Relaxed surfaces of Ca2SeTe (Fd-3m)

Miller indices refer to the conventional cell with roughly a = 12.3 Å. A slab's termination, or an adsorbate's site, needn't be the most stable one. Unless it was free, the lattice is the bulk crystal's, which may come from another functional.

A (100) slab (16 Ca, 8 Se and 8 Te atoms), relaxed in r2SCAN+rVV10:
32
Lattice="8.6661 0 0 0 8.6661 0 0 0 24.3453" pbc="T T F"
Te 0.011 4.333 7.395
Te 4.322 4.333 7.395
Se 0.02 0 7.609
Se 4.313 0 7.609
Ca 6.5 2.058 7.622
Ca 6.5 6.608 7.622
Ca 2.167 2.069 7.733
Ca 2.167 6.597 7.733
Ca 0.103 0 10.56
Ca 4.23 0 10.56
Ca 0.105 4.333 10.63
Ca 4.228 4.333 10.63
Se 2.167 2.177 10.668
Te 6.5 2.176 10.669
Se 2.167 6.489 10.668
Te 6.5 6.49 10.669
Te 0.009 0 13.676
Te 4.324 0 13.676
Ca 2.167 2.271 13.715
Se 0.01 4.333 13.677
Se 4.323 4.333 13.677
Ca 2.167 6.395 13.715
Ca 6.5 2.269 13.786
Ca 6.5 6.397 13.786
Ca 4.431 4.333 16.612
Ca 8.569 4.333 16.612
Ca 4.442 0 16.723
Ca 8.558 0 16.723
Se 6.5 2.187 16.736
Se 6.5 6.479 16.736
Te 2.167 2.178 16.951
Te 2.167 6.488 16.951
